Relaxed structures: ScRh4Ga3

One point defect at a time was put into ScRh4Ga3: Sc vacancy; Ga vacancy (14-fold site); Sc-on-Rh antisite (14-fold site). The perfect cell has 32 atoms. Its lattice was held, and the atoms relaxed.

A neutral Sc vacancy in ScRh4Ga3 (R-3m), 32-atom cell, relaxed in r2SCAN:
{"group": "R-3m", "cell": {"a": 8.642, "c": 21.001}, "sites": [["Ga", "3b", 0, 0, 0.5], ["Ga", "6c", 0, 0, 0.2519], ["Ga", "9d", 0, 0.5, 0.5], ["Ga", "18h", 0.0079, 0.504, 0.7461], ["Rh", "6c", 0, 0, 0.1279], ["Rh", "6c", 0, 0, 0.3801], ["Rh", "18h", 0.0012, 0.5006, 0.1286], ["Rh", "18h", 0.0043, 0.5022, 0.6216], ["Sc", "9e", 0, 0.5, 0]]}

A neutral Sc vacancy in ScRh4Ga3 (R-3m), 32-atom cell, relaxed in PBEsol:
{"group": "R-3m", "cell": {"a": 8.605, "c": 20.909}, "sites": [["Ga", "3b", 0, 0, 0.5], ["Ga", "6c", 0, 0, 0.2523], ["Ga", "9d", 0, 0.5, 0.5], ["Ga", "18h", 0.0072, 0.5036, 0.7461], ["Rh", "6c", 0, 0, 0.1278], ["Rh", "6c", 0, 0, 0.38], ["Rh", "18h", 0.0012, 0.5006, 0.1286], ["Rh", "18h", 0.0049, 0.5024, 0.6218], ["Sc", "9e", 0, 0.5, 0]]}

A neutral Ga vacancy (14-fold site) in ScRh4Ga3 (R-3m), 32-atom cell, relaxed in r2SCAN:
{"group": "R3m", "cell": {"a": 8.642, "c": 21.001}, "sites": [["Ga", "3a", 0, 0, 0.501], ["Ga", "3a", 0, 0, 0.7479], ["Ga", "9b", 0.1667, 0.3334, 0.0809], ["Ga", "9b", 0.1668, 0.3335, 0.5852], ["Ga", "9b", 0.1718, 0.3435, 0.8352], ["Rh", "3a", 0, 0, 0.1273], ["Rh", "3a", 0, 0, 0.3826], ["Rh", "3a", 0, 0, 0.6225], ["Rh", "3a", 0, 0, 0.8707], ["Rh", "9b", 0.0021, 0.501, 0.3794], ["Rh", "9b", 0.0023, 0.5012, 0.621], ["Rh", "9b", 0.1686, 0.3373, 0.4611], ["Rh", "9b", 0.1699, 0.3398, 0.2043], ["Sc", "3a", 0, 0, 0.9997], ["Sc", "9b", 0.0078, 0.5039, 0.9984]]}

A neutral Ga vacancy (14-fold site) in ScRh4Ga3 (R-3m), 32-atom cell, relaxed in PBEsol:
{"group": "R3m", "cell": {"a": 8.605, "c": 20.909}, "sites": [["Ga", "3a", 0, 0, 0.5007], ["Ga", "3a", 0, 0, 0.7477], ["Ga", "9b", 0.1667, 0.3335, 0.0807], ["Ga", "9b", 0.1669, 0.3337, 0.5855], ["Ga", "9b", 0.1715, 0.3431, 0.8351], ["Rh", "3a", 0, 0, 0.1275], ["Rh", "3a", 0, 0, 0.3819], ["Rh", "3a", 0, 0, 0.6223], ["Rh", "3a", 0, 0, 0.8707], ["Rh", "9b", 0.0013, 0.5007, 0.621], ["Rh", "9b", 0.0019, 0.5009, 0.3794], ["Rh", "9b", 0.1685, 0.337, 0.4612], ["Rh", "9b", 0.1696, 0.3392, 0.2044], ["Sc", "3a", 0, 0, 0.9997], ["Sc", "9b", 0.0073, 0.5037, 0.9984]]}

A neutral Sc-on-Rh antisite (14-fold site) in ScRh4Ga3 (R-3m), 32-atom cell, relaxed in r2SCAN:
{"group": "R3m", "cell": {"a": 8.642, "c": 21.001}, "sites": [["Ga", "3a", 0, 0, 0.2602], ["Ga", "3a", 0, 0, 0.502], ["Ga", "3a", 0, 0, 0.7466], ["Ga", "9b", 0.006, 0.503, 0.2522], ["Ga", "9b", 0.0175, 0.5087, 0.5007], ["Ga", "9b", 0.1704, 0.3409, 0.0789], ["Rh", "3a", 0, 0, 0.3815], ["Rh", "3a", 0, 0, 0.621], ["Rh", "3a", 0, 0, 0.8721], ["Rh", "9b", 0.0017, 0.5008, 0.128], ["Rh", "9b", 0.0079, 0.504, 0.8699], ["Rh", "9b", 0.167, 0.334, 0.9531], ["Rh", "9b", 0.1691, 0.3382, 0.7136], ["Sc", "3a", 0, 0, 0.132], ["Sc", "3a", 0, 0, 0.9956], ["Sc", "9b", 0.168, 0.336, 0.3332]]}

A neutral Sc-on-Rh antisite (14-fold site) in ScRh4Ga3 (R-3m), 32-atom cell, relaxed in PBEsol:
{"group": "R3m", "cell": {"a": 8.605, "c": 20.909}, "sites": [["Ga", "3a", 0, 0, 0.26], ["Ga", "3a", 0, 0, 0.502], ["Ga", "3a", 0, 0, 0.7464], ["Ga", "9b", 0.0056, 0.5028, 0.2525], ["Ga", "9b", 0.0164, 0.5082, 0.5007], ["Ga", "9b", 0.1701, 0.3403, 0.0787], ["Rh", "3a", 0, 0, 0.3814], ["Rh", "3a", 0, 0, 0.6211], ["Rh", "3a", 0, 0, 0.8721], ["Rh", "9b", 0.0018, 0.5009, 0.1281], ["Rh", "9b", 0.008, 0.504, 0.8699], ["Rh", "9b", 0.1669, 0.3338, 0.9532], ["Rh", "9b", 0.1689, 0.3378, 0.7134], ["Sc", "3a", 0, 0, 0.1319], ["Sc", "3a", 0, 0, 0.9957], ["Sc", "9b", 0.1678, 0.3357, 0.3332]]}
